Relaxed crystal structures

CdGeTe2 (Pnma), relaxed in r2SCAN+rVV10:
{"group": "Pnma", "cell": {"a": 17.152, "b": 4.132, "c": 7.363}, "sites": [["Cd", "4c", 0.3278, 0.25, 0.0799], ["Ge", "4c", 0.1747, 0.25, 0.0939], ["Te", "4c", 0.3999, 0.25, 0.43], ["Te", "4c", 0.0942, 0.25, 0.3968]]}

GeSe (Cmcm), relaxed in r2SCAN+rVV10:
{"group": "Cmcm", "cell": {"a": 3.616, "b": 13.961, "c": 4.167}, "sites": [["Ge", "4c", 0, 0.0484, 0.25], ["Se", "4c", 0, 0.6594, 0.25]]}

GeSe2 (P42/nmc), relaxed in r2SCAN+rVV10:
{"group": "P4_2/nmc", "origin": 1, "cell": {"a": 3.679, "c": 11.359}, "sites": [["Ge", "2a", 0, 0, 0], ["Se", "4d", 0, 0.5, 0.1335]]}

GeSe (C2/m), relaxed in r2SCAN+rVV10:
{"group": "C2/m", "cell": {"a": 15.542, "b": 3.604, "c": 7.763, "beta": 104.79}, "sites": [["Ge", "4i", 0.0686, 0, 0.9495], ["Ge", "4i", 0.0678, 0, 0.6236], ["Se", "4i", 0.1602, 0.5, 0.0865], ["Se", "4i", 0.1596, 0.5, 0.5777]]}

CdGe2Se2 (P-3m1), relaxed in r2SCAN+rVV10:
{"group": "P-3m1", "cell": {"a": 4.155, "c": 8.297}, "sites": [["Cd", "1a", 0, 0, 0], ["Se", "2d", "1/3", "2/3", 0.1712], ["Ge", "2d", "1/3", "2/3", 0.4574]]}

Ge3Se2 (P-3m1), relaxed in r2SCAN+rVV10:
{"group": "P-3m1", "cell": {"a": 4.111, "c": 8.433}, "sites": [["Ge", "1a", 0, 0, 0], ["Se", "2d", "1/3", "2/3", 0.1756], ["Ge", "2d", "1/3", "2/3", 0.4575]]}

GeSe (C2/m), relaxed in r2SCAN+rVV10:
{"group": "C2/m", "cell": {"a": 9.07, "b": 4.199, "c": 6.318, "beta": 113.68}, "sites": [["Ge", "4i", 0.1747, 0, -0.0005], ["Se", "4i", 0.0864, 0, 0.309]]}

Ge7Se8 (Amm2), relaxed in r2SCAN+rVV10:
{"group": "Amm2", "cell": {"a": 15.996, "b": 3.632, "c": 13.765}, "sites": [["Ge", "4c", 0.1126, 0, 0.9486], ["Ge", "4c", 0.2402, 0, 0.0484], ["Ge", "4c", 0.3708, 0, 0.9526], ["Ge", "2b", 0.5, 0, 0.0508], ["Se", "2a", 0, 0, 0.0608], ["Se", "4c", 0.1169, 0, 0.3369], ["Se", "4c", 0.2365, 0, 0.6603], ["Se", "4c", 0.3721, 0, 0.3407], ["Se", "2b", 0.5, 0, 0.6628]]}

Ge2Se3 (Cmcm), relaxed in r2SCAN+rVV10:
{"group": "Cmcm", "cell": {"a": 3.661, "b": 13.548, "c": 11.256}, "sites": [["Ge", "8f", 0, 0.949, 0.0897], ["Se", "4c", 0, 0.0619, 0.25], ["Se", "8f", 0, 0.3362, 0.0815]]}
